Relaxed surfaces of Pd13Ge2 (P-1)

Miller indices refer to the conventional cell with roughly a = 5.1 Å, b = 6.6 Å, c = 7.6 Å, alpha = 69.5°, beta = 78.4°, gamma = 80.9°. A slab's termination, or an adsorbate's site, needn't be the most stable one. Unless it was free, the lattice is the bulk crystal's, which may come from another functional.

A (11-2) slab (10 Ge and 65 Pd atoms), relaxed in r2SCAN:
75
Lattice="7.5773 0 0 3.573 13.0626 0 0 0 23.6002" pbc="T T F"
Pd 2.249 7.611 7.043
Pd 5.045 8.108 7.124
Pd 3.445 3.487 7.241
Pd 8.428 12.145 7.158
Pd 6.093 4.605 7.287
Ge 7.173 6.899 7.298
Pd 7.74 9.369 7.341
Pd 5.533 11.115 7.293
Pd 11.131 13.012 7.279
Pd 2.759 0.809 7.396
Pd 5.487 1.728 7.415
Pd 8.142 2.557 7.388
Pd 8.842 5.11 7.367
Pd 2.906 10.218 7.442
Ge 3.899 5.863 7.507
Pd 5.549 6.279 9.449
Pd 8.335 7.203 9.434
Ge 4.42 10.642 9.427
Pd 7.226 11.353 9.364
Pd 2.188 2.743 9.508
Pd 3.445 8.182 9.453
Pd 6.121 8.897 9.522
Ge 8.955 9.633 9.532
Pd 9.919 12.036 9.459
Pd 4.934 3.613 9.586
Pd 5.07 13.06 9.63
Pd 6.935 1.757 9.697
Pd 7.659 4.47 9.7
Pd 2.83 5.399 9.661
Pd 4.262 0.887 9.779
Pd 2.937 9.949 11.527
Pd 5.686 10.858 11.614
Pd 7.795 9.07 11.681
Ge 2.785 0.212 11.781
Ge 5.787 1.226 11.819
Pd 1.054 1.943 11.769
Pd 3.73 2.673 11.823
Pd 7.128 6.391 11.764
Pd 2.284 7.25 11.8
Pd 5.017 8.11 11.836
Pd 8.415 11.828 11.777
Pd 3.514 12.558 11.831
Pd 4.351 5.431 11.919
Pd 6.459 3.642 11.986
Pd 1.631 4.552 12.073
Pd 4.31 0.551 13.821
Pd 9.315 9.102 13.94
Pd 4.486 10.031 13.9
Pd 5.21 12.744 13.903
Pd 7.075 1.44 13.97
Pd 7.211 10.888 14.014
Pd 2.226 2.464 14.141
Ge 3.19 4.867 14.068
Pd 6.024 5.604 14.078
Pd 8.7 6.318 14.147
Pd 9.957 11.757 14.092
Pd 4.919 3.148 14.236
Ge 7.725 3.858 14.173
Pd 3.811 7.298 14.166
Pd 6.596 8.222 14.151
Ge 8.247 8.638 16.093
Pd 5.813 0.629 16.204
Pd 1.662 4.282 16.158
Pd 3.303 9.391 16.233
Pd 4.003 11.943 16.212
Pd 6.658 12.772 16.185
Pd 1.014 1.489 16.321
Pd 6.612 3.385 16.307
Pd 4.406 5.131 16.259
Ge 4.972 7.602 16.302
Pd 6.052 9.895 16.313
Pd 3.717 2.355 16.442
Pd 8.701 11.013 16.359
Pd 7.101 6.393 16.476
Pd 2.319 6.89 16.557

A (212) slab (10 Ge and 65 Pd atoms), relaxed in r2SCAN:
75
Lattice="8.1499 0 0 3.0239 12.1837 0 0 0 24.0139" pbc="T T F"
Pd 9.253 9.386 7.293
Pd 7.758 11.779 7.341
Pd 6.082 1.95 7.432
Pd 3.33 2.192 7.364
Ge 4.499 4.346 7.369
Pd 1.872 4.7 7.367
Pd 5.212 6.702 7.449
Pd 8.149 6.934 7.544
Ge 2.494 7.161 7.467
Pd 3.843 9.302 7.493
Pd 0.63 2.169 7.645
Pd 5.109 11.846 7.602
Pd 7.005 4.496 7.683
Pd 6.566 9.289 7.66
Pd 10.53 11.8 7.795
Pd 3.415 5.698 9.377
Pd 4.889 3.295 9.509
Ge 6.347 0.9 9.627
Pd 10.094 8.208 9.615
Ge 3.253 10.41 9.627
Pd 8.537 10.606 9.63
Pd 3.868 0.777 9.661
Pd 2.202 3.193 9.739
Pd 8.866 5.613 9.794
Pd 4.758 8.025 9.77
Pd 1.021 0.626 9.933
Pd 7.41 8.095 9.926
Pd 7.624 3.068 9.966
Pd 5.716 10.543 9.954
Pd 6.157 5.615 10.125
Pd 10.132 11.639 11.572
Pd 5.644 1.967 11.805
Pd 4.035 4.426 11.81
Pd 3.414 9.258 11.769
Pd 2.398 6.74 11.893
Ge 4.9 6.836 11.93
Pd 2.906 1.844 11.995
Pd 8.889 9.159 12.019
Pd 7.409 11.593 12.007
Ge 6.894 4.167 12.084
Pd 1.247 4.263 12.121
Pd 8.381 1.745 12.245
Pd 7.76 6.577 12.204
Pd 6.151 9.036 12.209
Pd 4.687 11.548 12.442
Pd 5.638 5.388 13.889
Pd 4.171 7.935 14.047
Pd 6.079 0.46 14.06
Pd 4.384 2.908 14.087
Pd 2.624 10.377 14.081
Pd 7.037 2.978 14.244
Pd 2.928 5.39 14.22
Pd 9.593 7.81 14.275
Pd 3.257 0.397 14.384
Ge 0.392 0.593 14.387
Pd 1.7 2.795 14.399
Ge 5.448 10.103 14.387
Pd 7.927 10.226 14.353
Pd 6.906 7.708 14.505
Pd 8.379 5.305 14.637
Pd 4.289 11.387 16.219
Pd 4.79 6.507 16.331
Pd 5.229 1.714 16.354
Pd 3.015 8.834 16.369
Pd 9.709 11.341 16.412
Pd 7.952 1.701 16.521
Ge 1.151 3.842 16.547
Pd 3.646 4.069 16.47
Pd 6.583 4.301 16.565
Pd 1.772 6.303 16.647
Ge 7.296 6.657 16.645
Pd 8.465 8.811 16.649
Pd 5.713 9.053 16.582
Pd 2.542 1.617 16.721
Pd 7.06 11.408 16.673

A (023) slab (10 Ge and 65 Pd atoms), relaxed in r2SCAN:
75
Lattice="5.0274 0 0 0.169 20.0236 0 0 0 23.5919" pbc="T T F"
Pd 3.904 12.787 7.071
Pd 4.253 0.913 7.306
Ge 2.109 2.085 7.278
Pd 0.397 6.306 7.298
Pd 3.002 10.244 7.322
Pd 1.869 19.705 7.31
Pd 0.097 3.498 7.412
Pd 0.463 8.989 7.416
Pd 1.446 14.071 7.401
Pd 1.664 16.957 7.402
Pd 2.557 4.625 7.452
Pd 2.958 7.499 7.47
Ge 0.834 11.446 7.514
Pd 4.036 15.513 7.518
Pd 4.249 18.235 7.472
Pd 3.378 2.64 9.414
Pd 4.253 5.244 9.41
Pd 2.317 12.087 9.402
Ge 2.781 14.573 9.395
Pd 0.871 1.424 9.476
Pd 4.869 13.321 9.529
Pd 4.698 10.623 9.58
Pd 0.88 18.702 9.597
Ge 1.27 3.965 9.661
Pd 1.823 6.481 9.686
Pd 2.093 9.296 9.661
Pd 0.722 15.913 9.686
Pd 3.187 17.124 9.742
Pd 3.453 19.917 9.651
Pd 4.476 7.92 9.775
Pd 2.759 4.418 11.627
Pd 1.524 13.796 11.601
Pd 4.005 15 11.614
Pd 0.115 2.985 11.689
Ge 3.245 6.916 11.677
Pd 2.511 1.627 11.796
Pd 0.315 5.691 11.824
Pd 1.319 11.048 11.781
Pd 3.872 12.229 11.811
Pd 4.876 17.587 11.768
Pd 4.907 0.269 11.903
Ge 1.945 16.362 11.915
Pd 1.185 8.278 11.978
Pd 3.666 9.482 11.991
Pd 2.432 18.86 11.965
Pd 2.003 6.154 13.85
Pd 0.714 15.358 13.817
Pd 1.738 3.36 13.941
Pd 4.469 7.365 13.906
Pd 3.098 13.982 13.931
Pd 3.368 16.796 13.906
Ge 3.921 19.312 13.931
Pd 4.311 4.576 13.995
Pd 0.493 12.655 14.012
Pd 4.151 1.83 14.116
Pd 0.322 9.956 14.063
Pd 1.644 0.614 14.178
Ge 2.41 8.705 14.197
Pd 2.874 11.191 14.19
Pd 0.937 18.034 14.182
Pd 0.941 5.043 16.12
Pd 1.155 7.764 16.073
Ge 4.357 11.832 16.078
Pd 2.233 15.778 16.121
Pd 2.634 18.652 16.14
Pd 3.527 6.32 16.19
Pd 3.744 9.207 16.191
Pd 4.727 14.289 16.176
Pd 5.093 19.779 16.18
Ge 2.913 1.169 16.314
Pd 0.769 2.341 16.286
Pd 3.322 3.573 16.282
Pd 2.189 13.034 16.27
Pd 4.794 16.971 16.294
Pd 1.287 10.491 16.521

A (1-21) slab (10 Ge and 65 Pd atoms), relaxed in r2SCAN:
75
Lattice="8.1499 0 0 2.9188 12.4914 0 0 0 23.4359" pbc="T T F"
Pd 6.281 4.955 7.126
Pd 5.51 0.198 7.167
Pd 7.694 7.582 7.222
Ge 6.989 9.927 7.223
Pd 2.032 2.297 7.314
Pd 7.186 2.427 7.288
Ge 4.612 2.578 7.259
Pd 4.963 7.297 7.334
Pd 9.411 10.038 7.28
Pd 3.526 4.875 7.417
Pd 2.248 7.39 7.427
Pd 5.706 12.014 7.424
Pd 2.994 12.409 7.409
Pd 8.94 4.936 7.458
Pd 4.039 9.814 7.549
Pd 3.996 1.19 9.227
Ge 4.698 5.99 9.341
Pd 6.168 8.842 9.296
Pd 5.477 3.629 9.362
Pd 7.789 11.107 9.352
Pd 7.163 6.12 9.454
Pd 6.669 1.006 9.585
Pd 2.682 3.482 9.61
Pd 8.173 3.484 9.582
Pd 8.891 8.537 9.573
Pd 10.574 10.867 9.612
Ge 4.899 11.071 9.552
Pd 1.255 0.964 9.677
Pd 3.477 8.14 9.746
Pd 1.784 5.972 9.778
Pd 3.965 4.935 11.487
Pd 5.594 7.152 11.528
Pd 6.172 12.184 11.466
Ge 2.533 2.067 11.569
Pd 5.019 2.168 11.623
Pd 4.733 9.686 11.558
Pd 6.683 4.587 11.718
Pd 7.397 9.642 11.689
Pd 8.888 12.024 11.747
Pd 8.347 7.006 11.813
Pd 7.773 2.022 11.908
Pd 1.252 4.239 11.949
Ge 2.684 7.108 11.867
Pd 3.403 11.98 11.878
Pd 10.113 9.482 11.97
Pd 1.74 1.034 13.69
Pd 3.433 3.203 13.658
Pd 2.534 5.692 13.826
Pd 3.962 8.21 13.759
Pd 5.711 10.798 13.824
Pd 4.476 0.637 13.862
Pd 5.193 5.69 13.854
Pd 6.697 8.168 13.851
Ge 3.237 10.594 13.884
Pd 6.204 3.054 13.982
Pd 7.199 0.332 14.14
Ge 8.668 3.184 14.095
Pd 7.889 5.545 14.074
Pd 8.497 10.559 14.084
Pd 9.37 7.984 14.208
Pd 4.097 11.852 15.887
Pd 2.969 1.784 16.009
Pd 4.427 4.238 15.978
Pd 1.691 4.299 16.019
Pd 5.142 9.256 16.027
Pd 2.429 9.651 16.012
Pd 8.404 1.877 16.102
Pd 6.18 6.747 16.148
Pd 3.185 6.877 16.122
Pd 5.672 1.592 16.214
Ge 8.755 6.597 16.177
Pd 6.874 11.627 16.156
Ge 9.296 11.738 16.213
Pd 7.085 4.219 16.31
Pd 7.857 8.977 16.269

A (131) slab (10 Ge and 65 Pd atoms), relaxed in r2SCAN:
75
Lattice="8.1499 0 0 0.105 13.1915 0 0 0 22.9391" pbc="T T F"
Pd 3.424 3.743 7.158
Ge 8.148 6.618 7.19
Pd 7.71 8.979 7.226
Pd 4.137 12.154 7.162
Pd 6.286 1.282 7.293
Pd 1.245 1.469 7.265
Pd 6.112 4.058 7.342
Pd 2.599 6.472 7.35
Ge 3.78 1.362 7.381
Pd 0.718 4.304 7.396
Pd 5.706 6.849 7.381
Pd 2.248 9.288 7.446
Pd 4.974 9.508 7.435
Pd 6.906 11.613 7.448
Pd 1.478 11.867 7.469
Pd 4.419 5.346 9.228
Pd 8.075 0.086 9.315
Pd 7.514 2.74 9.339
Pd 7.238 5.534 9.302
Pd 1.017 7.68 9.308
Pd 2.67 0.25 9.382
Pd 4.783 2.58 9.378
Pd 2.031 2.9 9.356
Ge 1.936 5.348 9.447
Pd 3.747 7.999 9.436
Ge 5.763 10.67 9.391
Pd 5.486 13.081 9.353
Pd 0.405 10.399 9.456
Pd 3.283 10.76 9.454
Pd 6.471 8.303 9.629
Ge 3.458 1.596 11.337
Pd 7.018 11.731 11.311
Pd 6.316 1.323 11.44
Pd 3.394 4.064 11.379
Pd 6.063 4.156 11.391
Pd 0.623 4.285 11.379
Pd 0.948 1.546 11.466
Pd 5.125 6.742 11.548
Pd 2.09 9.352 11.473
Pd 4.872 9.575 11.499
Pd 1.572 12.045 11.47
Pd 2.415 6.613 11.56
Pd 7.794 6.834 11.56
Ge 7.73 9.303 11.602
Pd 4.276 12.359 11.628
Pd 4.717 2.595 13.31
Pd 7.905 0.138 13.485
Ge 5.425 0.229 13.548
Pd 2.633 0.499 13.483
Pd 7.441 2.9 13.503
Ge 1.103 5.551 13.492
Pd 2.022 3.219 13.631
Pd 3.95 5.365 13.637
Pd 1.008 7.999 13.583
Pd 3.674 8.159 13.6
Pd 6.405 8.319 13.561
Pd 0.368 10.649 13.558
Pd 3.113 10.813 13.624
Pd 5.807 11.009 13.586
Pd 6.77 5.552 13.712
Pd 6.214 1.391 15.504
Pd 0.79 1.61 15.493
Pd 2.32 6.594 15.543
Pd 1.666 12.223 15.47
Pd 4.387 12.477 15.491
Pd 5.482 4.049 15.558
Pd 0.44 4.427 15.589
Pd 5.076 6.84 15.597
Ge 7.408 9.537 15.558
Pd 4.902 9.617 15.647
Pd 3.478 1.919 15.713
Ge 3.041 4.28 15.749
Pd 1.794 9.429 15.674
Pd 7.764 7.156 15.781
Pd 7.157 11.936 15.777

A (-211) slab (10 Ge and 65 Pd atoms), relaxed in r2SCAN:
75
Lattice="8.0119 0 0 -1.9419 13.4025 0 0 0 23.0647" pbc="T T F"
Pd 7.183 5.412 7.11
Pd 1.275 9.302 7.191
Ge 4.977 1.703 7.329
Pd 2.684 0.819 7.4
Pd 1.687 6.377 7.407
Pd 4.067 9.759 7.377
Pd 3.274 12.649 7.368
Pd 6.061 13.395 7.441
Pd 7.297 2.743 7.481
Pd 2.064 3.56 7.499
Pd 4.792 4.188 7.497
Pd 4.337 7.027 7.524
Pd -1.14 8.028 7.466
Pd -1.335 10.707 7.507
Ge 0.87 11.755 7.495
Ge 0.23 7.047 9.221
Pd 2.37 10.762 9.204
Pd 6.362 1.004 9.323
Pd 1.074 1.745 9.395
Pd 0.44 4.545 9.384
Pd 3.196 5.309 9.447
Pd 2.607 8.098 9.375
Pd 4.9 11.635 9.407
Pd 3.737 2.591 9.51
Pd 5.934 6.088 9.463
Pd 5.306 8.861 9.535
Pd -0.513 12.387 9.539
Ge 6.067 3.616 9.58
Pd 0.008 9.528 9.65
Pd 1.96 13.354 9.686
Pd 7.455 2.605 11.31
Pd 1.539 6.436 11.291
Ge 3.428 12.295 11.326
Pd 4.284 7.018 11.414
Pd 1.973 3.587 11.491
Pd -1.091 7.885 11.544
Pd 3.618 9.805 11.462
Pd 6.343 10.614 11.532
Pd 5.764 13.344 11.521
Pd 4.643 4.239 11.573
Pd 1.055 11.424 11.603
Pd 2.332 0.808 11.65
Ge 1.245 8.933 11.738
Pd 5.076 1.39 11.774
Pd 7.172 5.221 11.754
Pd 2.714 7.874 13.378
Pd 4.665 11.701 13.414
Ge 0.549 4.21 13.484
Pd 5.187 8.842 13.526
Pd -0.632 12.368 13.53
Pd 0.682 1.738 13.602
Pd 3.419 2.518 13.617
Pd 2.879 5.235 13.555
Pd 6.176 3.282 13.681
Pd 5.541 6.081 13.67
Pd 0.253 6.822 13.742
Pd -0.227 9.593 13.658
Pd 2.066 13.13 13.69
Ge 6.385 0.779 13.844
Pd 2.303 10.467 13.861
Pd 2.279 0.799 15.54
Pd 1.823 3.638 15.568
Pd 4.551 4.266 15.566
Pd -0.682 5.083 15.583
Pd 6.624 7.834 15.624
Ge 3.803 9.474 15.57
Pd 6.008 10.522 15.557
Pd 5.813 13.201 15.598
Pd 4.928 1.449 15.658
Ge 1.638 6.123 15.736
Pd 3.931 7.008 15.665
Pd 1.399 8.58 15.697
Pd 0.606 11.47 15.688
Pd 3.398 11.927 15.874
Pd 7.444 2.414 15.955

A (001) slab (4 Ge and 26 Pd atoms), relaxed in r2SCAN:
30
Lattice="5.0274 0 0 1.0381 6.4422 0 0 0 27.3806" pbc="T T F"
Ge 5.274 2.828 7.532
Pd 4.381 5.21 7.472
Pd 2.459 1.695 7.825
Pd 1.85 4.513 8.187
Pd 4.911 0.696 8.656
Pd 3.976 3.443 9.453
Pd 3.315 6.169 9.81
Pd 1.412 2.45 10.208
Pd 5.766 5.215 10.586
Pd 3.814 1.496 11.241
Pd 2.972 4.167 11.887
Pd 1.204 0.5 12.233
Pd 5.54 3.265 12.624
Pd 4.702 5.886 12.95
Ge 2.674 2.139 13.38
Ge 1.744 5.146 14
Pd 4.744 1.399 14.431
Pd 3.906 4.02 14.756
Pd 2.176 0.342 15.147
Pd 1.446 3.118 15.493
Pd 5.631 5.789 16.139
Pd 3.679 2.07 16.795
Pd 3.006 4.835 17.172
Pd 1.104 1.116 17.571
Pd 5.47 3.842 17.928
Pd 3.497 0.146 18.725
Pd 2.568 2.771 19.193
Pd 1.959 5.59 19.556
Ge 4.171 4.457 19.848
Pd 5.065 2.075 19.908

A (211) slab (10 Ge and 65 Pd atoms), relaxed in r2SCAN:
75
Lattice="8.0119 0 0 -1.3966 11.4436 0 0 0 26.2395" pbc="T T F"
Pd -0.718 7.85 7.363
Ge 6.078 5.456 7.471
Pd 2.902 1.627 7.735
Pd 0.446 10.39 7.763
Pd 3.884 4.593 7.877
Pd 4.755 7.358 8.116
Pd 5.759 9.953 8.226
Pd 0.222 1.124 8.328
Pd 1.375 3.68 8.506
Pd 2.246 6.67 8.544
Pd 6.616 3.288 8.603
Pd 3.049 9.464 8.601
Pd 5.536 0.618 8.728
Pd -0.161 5.741 9.001
Ge 0.771 8.449 9.235
Ge 3.189 0.085 9.522
Pd 4.219 2.789 9.816
Pd 6.494 8.017 10.124
Pd 5.368 5.323 10.154
Pd -0.547 10.76 10.309
Pd 1.754 1.916 10.529
Pd 2.64 4.807 10.615
Pd 3.717 7.473 10.708
Pd 4.785 10.093 10.794
Pd 7.087 1.448 10.881
Pd -0.023 4.082 11.067
Pd 0.963 6.863 11.221
Pd 2.038 9.549 11.156
Pd 4.56 0.66 11.439
Ge 5.646 3.285 11.714
Ge 6.59 6.428 12.016
Pd -0.33 9.068 12.341
Pd 3.294 2.861 12.588
Pd 2.209 0.138 12.683
Pd 4.3 5.597 12.719
Pd 5.16 8.294 12.889
Pd 6.072 11.082 13.013
Pd 0.545 2.278 13.12
Pd 1.634 4.917 13.227
Pd 2.546 7.705 13.351
Pd 3.406 10.402 13.521
Pd 6.893 4.417 13.557
Pd 5.808 1.694 13.651
Pd 0.024 6.931 13.898
Ge 1.116 9.571 14.224
Ge 3.457 1.271 14.526
Pd 4.542 3.895 14.801
Pd 6.743 9.136 15.018
Pd 5.668 6.45 15.084
Pd 1.113 0.474 15.173
Pd 2.015 3.108 15.359
Pd 2.921 5.906 15.445
Pd 3.989 8.526 15.532
Pd 5.066 11.192 15.624
Pd 7.349 2.639 15.71
Pd 0.241 5.239 15.93
Pd 1.212 7.982 16.116
Pd 2.338 10.676 16.085
Pd 4.884 1.766 16.424
Ge 5.914 4.47 16.717
Ge 6.935 7.55 17.005
Pd -0.145 10.258 17.238
Pd 3.566 3.938 17.511
Pd 2.487 1.267 17.636
Pd 4.657 6.535 17.638
Pd 7.727 0.876 17.733
Pd 5.46 9.329 17.695
Pd 0.869 3.432 17.912
Pd 1.947 6.046 18.013
Pd 2.951 8.64 18.123
Pd 3.822 11.406 18.362
Pd 6.201 2.929 18.504
Pd 7.26 5.609 18.476
Ge 1.628 10.543 18.768
Pd 0.412 8.149 18.877

A (1-20) slab (10 Ge and 65 Pd atoms), relaxed in r2SCAN:
75
Lattice="7.4802 0 0 3.205 12.0945 0 0 0 26.21" pbc="T T F"
Pd 3.315 0.935 7.215
Ge 8.271 8.399 7.403
Pd 8.714 5.637 7.509
Pd 6.73 10.325 7.68
Pd 1.338 2.75 7.829
Pd 6.366 7.014 7.932
Pd 4.327 11.685 8.054
Pd 6.5 4.255 8.259
Pd 6.503 1.371 8.421
Pd 4.504 8.986 8.413
Pd 4.135 5.649 8.604
Pd 9.485 10.354 8.574
Pd 4.191 2.971 8.736
Ge 4.588 0.032 9.031
Pd 2.377 7.587 8.998
Ge 2.115 4.402 9.421
Pd 7.438 8.725 9.762
Pd 2.402 1.161 9.854
Pd 7.73 5.947 10.197
Pd 7.668 2.961 10.373
Pd 5.563 10.547 10.351
Pd 5.245 7.374 10.501
Pd 0.023 0.011 10.61
Pd 5.404 4.548 10.818
Pd 3.187 9.264 10.923
Pd 5.218 1.588 10.964
Pd 2.996 6.084 11.217
Pd 8.316 10.904 11.176
Pd 3.117 3.262 11.349
Ge 8.775 7.833 11.595
Ge 3.098 0.19 11.994
Pd 8.516 4.551 12.404
Pd 6.634 8.913 12.423
Pd 1.191 1.67 12.596
Pd 6.419 6.175 12.791
Pd 4.361 10.841 12.816
Pd 6.3 3.199 13.004
Pd 4.195 7.833 13.105
Pd 6.365 0.373 13.206
Pd 4.028 4.826 13.394
Pd 9.45 9.491 13.419
Pd 3.993 1.902 13.614
Pd 9.236 6.754 13.787
Pd 7.354 11.116 13.806
Ge 2.086 3.382 14.216
Ge 7.095 7.833 14.614
Pd 2.068 0.311 14.86
Pd 7.554 4.763 15.034
Pd 5.393 9.582 14.993
Pd 7.447 1.985 15.246
Pd 5.202 6.403 15.287
Pd 2.985 11.119 15.392
Pd 5.162 3.561 15.6
Pd 3.144 8.292 15.709
Pd 4.997 0.612 15.837
Pd 2.827 5.12 15.859
Pd 8.14 9.72 16.013
Pd 2.782 2.411 16.356
Pd 8.432 6.942 16.448
Ge 6.275 11.265 16.789
Ge 8.076 3.54 17.179
Pd 6.012 8.08 17.212
Pd 0.993 0.601 17.474
Pd 6.385 5.313 17.636
Pd 4.255 10.018 17.606
Pd 6.161 2.202 17.789
Pd 3.885 6.681 17.797
Pd 9.37 11.412 17.951
Pd 4.063 3.982 18.156
Pd 9.504 8.653 18.278
Pd 3.846 0.822 18.381
Pd 1.66 5.341 18.53
Pd 7.156 10.03 18.701
Ge 7.599 7.268 18.807
Pd 1.87 2.637 18.995

A (110) slab (6 Ge and 39 Pd atoms), relaxed in r2SCAN with the first 15 atoms held:
45
Lattice="7.4802 0 0 -1.3059 7.464 0 0 0 26.0122" pbc="T T F"
Pd -0.19 1.091 11.154
Pd 4.465 0.026 11.38
Pd -0.302 5.936 11.691
Pd 0.905 3.437 12.143
Pd 4.355 4.934 12.165
Pd 5.262 2.337 12.601
Pd 2.204 0.842 12.66
Ge 4.985 7.174 13.057
Pd 1.98 5.72 13.274
Ge 6.454 4.267 13.491
Pd 0.003 1.639 13.948
Pd 3.061 3.134 13.889
Pd 4.36 0.54 14.406
Pd -0.396 6.507 14.384
Pd 4.261 5.504 14.858
Pd 5.019 5.5 7.294
Pd 2.233 4.443 7.525
Pd 6.172 3.014 7.754
Pd 0.014 0.504 8.144
Pd 3.471 2.024 8.187
Pd 2.895 6.897 8.426
Pd -0.045 5.402 8.674
Ge 4.036 4.237 9.093
Pd 1.009 2.79 9.269
Ge 5.533 1.252 9.379
Pd 2.108 0.258 9.892
Pd 5.163 6.235 9.926
Pd 6.103 3.599 10.384
Pd 2.082 5.154 10.376
Pd 3.256 2.643 10.874
Pd 0.731 3.932 15.236
Pd 5.475 2.919 15.434
Pd 1.985 1.314 15.67
Pd 6.644 0.354 16.119
Pd 1.835 6.304 16.09
Pd 3.103 3.706 16.597
Pd 6.255 5.278 16.768
Pd 4.23 1.08 17.248
Ge -0.254 2.842 17.275
Ge 0.036 7.166 17.579
Pd 3.906 6.022 17.767
Pd 1.116 4.75 18.127
Pd 1.834 1.994 18.303
Pd 5.125 3.348 18.33
Pd 6.721 0.863 18.676

A (10-1) slab (6 Ge and 39 Pd atoms), relaxed in r2SCAN:
45
Lattice="6.5253 0 0 -3.0939 9.1794 0 0 0 24.5312" pbc="T T F"
Pd 1.819 4.633 7.18
Pd 4.557 1.504 7.318
Pd 3.77 6.748 7.437
Pd -0.601 8.662 7.502
Ge -0.149 3.113 7.622
Pd -0.56 5.464 8.127
Pd 1.878 1.99 8.424
Pd 6.482 0.028 8.507
Pd 3.928 3.764 8.629
Pd 1.393 7.153 8.676
Pd 3.891 0.488 9.685
Ge 3.458 5.932 9.67
Pd 1.408 4.384 9.845
Pd -1.155 7.562 9.843
Pd -0.605 2.338 9.9
Pd -1.198 4.814 10.934
Pd 2.742 8.037 10.896
Pd 1.343 0.862 11.01
Pd 3.378 2.751 11.118
Ge 0.686 6.433 11.176
Pd 2.725 5.287 12.111
Pd 0.302 8.668 12.076
Pd 0.8 3.261 12.266
Pd 5.4 1.235 12.42
Pd -1.796 7.033 12.455
Ge 0.914 0.089 13.355
Pd 4.747 3.771 13.413
Pd 0.257 5.66 13.521
Pd 2.797 1.708 13.597
Pd 2.289 7.664 13.635
Pd 2.205 4.184 14.631
Pd 0.192 2.137 14.686
Pd -0.339 8.139 14.688
Pd 4.234 6.034 14.846
Ge 4.667 0.59 14.861
Pd 4.197 2.758 15.902
Pd 3.639 8.549 15.855
Pd 1.643 6.494 16.024
Pd -0.278 4.532 16.107
Pd 2.159 1.058 16.405
Ge 1.749 3.409 16.909
Pd -0.894 7.039 17.03
Pd 1.262 8.953 17.095
Pd 3.567 5.018 17.213
Pd -0.219 1.889 17.352

A (121) slab (8 Ge and 52 Pd atoms), relaxed in r2SCAN:
60
Lattice="8.1499 0 0 2.2978 9.4103 0 0 0 25.4047" pbc="T T F"
Pd 1.964 2.095 7.098
Pd 4.725 1.542 7.307
Pd 7.433 1.768 7.406
Pd 4.049 4.198 7.804
Pd 7.101 4.434 7.822
Ge 1.497 4.303 7.886
Pd 9.379 6.677 8.136
Pd 3.903 6.874 8.383
Pd 6.658 7.168 8.491
Ge 5.695 9.396 8.565
Pd 0.995 0.137 8.84
Pd 8.563 9.247 8.856
Pd 3.177 2.286 9.472
Pd 5.875 2.614 9.551
Pd 8.635 2.764 9.624
Pd 2.581 4.977 10.072
Pd 5.317 5.218 10.08
Pd 7.997 5.382 10.117
Pd 2.178 7.749 10.525
Pd 4.995 7.999 10.567
Ge 7.83 7.749 10.699
Pd 4.659 0.622 11.066
Pd 7.36 0.896 11.29
Pd 1.906 1.151 11.512
Pd 4.132 3.314 11.786
Ge 1.297 3.611 11.815
Pd 6.939 3.588 11.894
Pd 9.36 6.017 12.346
Pd 3.875 6.143 12.326
Pd 6.577 6.293 12.369
Pd 8.376 8.471 13.036
Pd 2.928 8.621 13.078
Pd 5.592 8.746 13.059
Pd 5.716 1.765 13.511
Ge 3.208 1.743 13.589
Pd 8.523 2.039 13.619
Pd 2.599 4.202 13.893
Pd 5.295 4.458 14.115
Pd 7.996 4.731 14.339
Ge 7.123 7.015 14.705
Pd 1.808 6.764 14.838
Pd 4.625 7.015 14.88
Pd 7.338 0.135 15.324
Pd 1.924 0.376 15.333
Pd 6.956 9.381 15.287
Pd 4.02 2.589 15.78
Pd 6.78 2.739 15.854
Pd 1.328 3.067 15.932
Pd 6.39 5.516 16.549
Pd 3.51 5.216 16.565
Ge 9.258 5.368 16.84
Pd 8.294 7.596 16.914
Pd 2.899 7.889 17.022
Pd 5.574 8.087 17.269
Ge 3.008 1.05 17.519
Pd 5.554 0.919 17.582
Pd 0.456 1.155 17.601
Pd 5.221 3.585 17.999
Pd 7.929 3.811 18.097
Pd 2.541 3.259 18.307

A (2-11) slab (10 Ge and 65 Pd atoms), relaxed in r2SCAN:
75
Lattice="9.2247 0 0 -0.0814 11.527 0 0 0 24.9454" pbc="T T F"
Pd 0.389 2.543 7.363
Pd 6.605 11.05 7.572
Pd 2.527 0.798 7.771
Pd 0.959 5.077 8.037
Pd 4.007 8.385 8.078
Ge 7.417 1.829 8.17
Pd 8.728 9.352 8.164
Ge 4.253 10.79 8.246
Pd 1.459 7.632 8.36
Pd 5.878 6.306 8.454
Pd 2.947 3.3 8.645
Pd 7.651 4.278 8.598
Pd 0.06 0.365 8.923
Pd 5.027 1.523 8.944
Pd 2.002 10.074 9.321
Pd 3.32 5.927 9.379
Pd 6.363 8.815 9.351
Pd 8.376 6.942 9.61
Pd 0.57 3.027 10.011
Pd 5.239 4.138 10.013
Pd 6.838 11.309 10.171
Pd 2.493 1.096 10.442
Ge 1.037 5.531 10.367
Ge 4.12 8.107 10.466
Pd 7.208 2.413 10.553
Pd 4.271 10.638 10.748
Pd 8.836 9.594 10.788
Pd 6.033 6.679 11.107
Pd 1.648 7.836 11.091
Pd 2.869 3.701 11.384
Pd 7.994 4.819 11.4
Pd 9.167 0.714 11.675
Pd 4.893 1.81 11.755
Pd 3.623 6.12 12.143
Pd 6.39 9.359 12.122
Pd 1.869 10.494 12.194
Ge 6.8 0.394 12.488
Ge 0.709 2.945 12.457
Pd 8.326 7.433 12.473
Pd 5.559 4.371 12.751
Pd 1.038 5.506 12.823
Pd 3.805 8.745 12.802
Pd 2.616 1.528 13.191
Pd 7.567 2.625 13.27
Pd 8.658 10.046 13.546
Pd 4.559 11.164 13.561
Pd 1.395 8.186 13.839
Pd 5.78 7.029 13.854
Pd 3.157 4.227 14.197
Pd 7.816 5.271 14.157
Pd 0.301 0.925 14.392
Pd 5.016 2.242 14.504
Ge 3.307 6.758 14.479
Ge 6.39 9.334 14.579
Pd 0.59 3.556 14.774
Pd 6.939 0.311 14.934
Pd 2.189 10.727 14.932
Pd 8.277 7.923 15.336
Pd 5.426 4.792 15.624
Pd 1.065 6.05 15.594
Pd 4.107 8.938 15.566
Pd 2.482 1.816 16.001
Pd 7.449 2.974 16.023
Pd 4.562 0.038 16.3
Pd 9.001 10.587 16.348
Pd 1.55 8.56 16.492
Pd 5.969 7.233 16.585
Ge 3.174 4.075 16.7
Ge 0.092 1.51 16.775
Pd 7.924 5.513 16.782
Pd 3.421 6.481 16.867
Pd 6.468 9.788 16.908
Pd 4.982 2.54 17.174
Pd 0.823 3.815 17.373
Pd 7.12 0.795 17.582
